Relaxed surfaces of Bi2Se2S (Pnma)

Miller indices refer to the conventional cell with roughly a = 11.7 Å, b = 4.1 Å, c = 11.4 Å. A slab's termination, or an adsorbate's site, needn't be the most stable one. Unless it was free, the lattice is the bulk crystal's, which may come from another functional.

A (100) slab (8 Bi, 4 S and 8 Se atoms), relaxed in r2SCAN+rVV10 with the first 6 atoms held:
20
Lattice="4.0693 0 0 0 11.3731 0 0 0 25.5247" pbc="T T F"
Se 3.052 0.633 11.268
Bi 3.052 5.355 11.591
Se 1.017 3.504 12.345
Se 3.052 9.19 13.179
Bi 1.017 11.041 13.934
Se 1.017 6.32 14.256
Se 3.052 7.803 7.115
Bi 1.017 6.123 8.055
Se 1.017 10.861 8.077
S 3.052 4.188 9.256
Bi 3.052 9.562 9.393
Bi 1.017 2.056 9.988
S 1.017 7.179 10.361
S 3.052 1.492 15.164
Bi 3.052 7.743 15.537
Bi 1.017 3.876 16.132
S 1.017 9.875 16.268
Se 3.052 5.175 17.448
Bi 3.052 0.437 17.47
Se 1.017 2.117 18.409
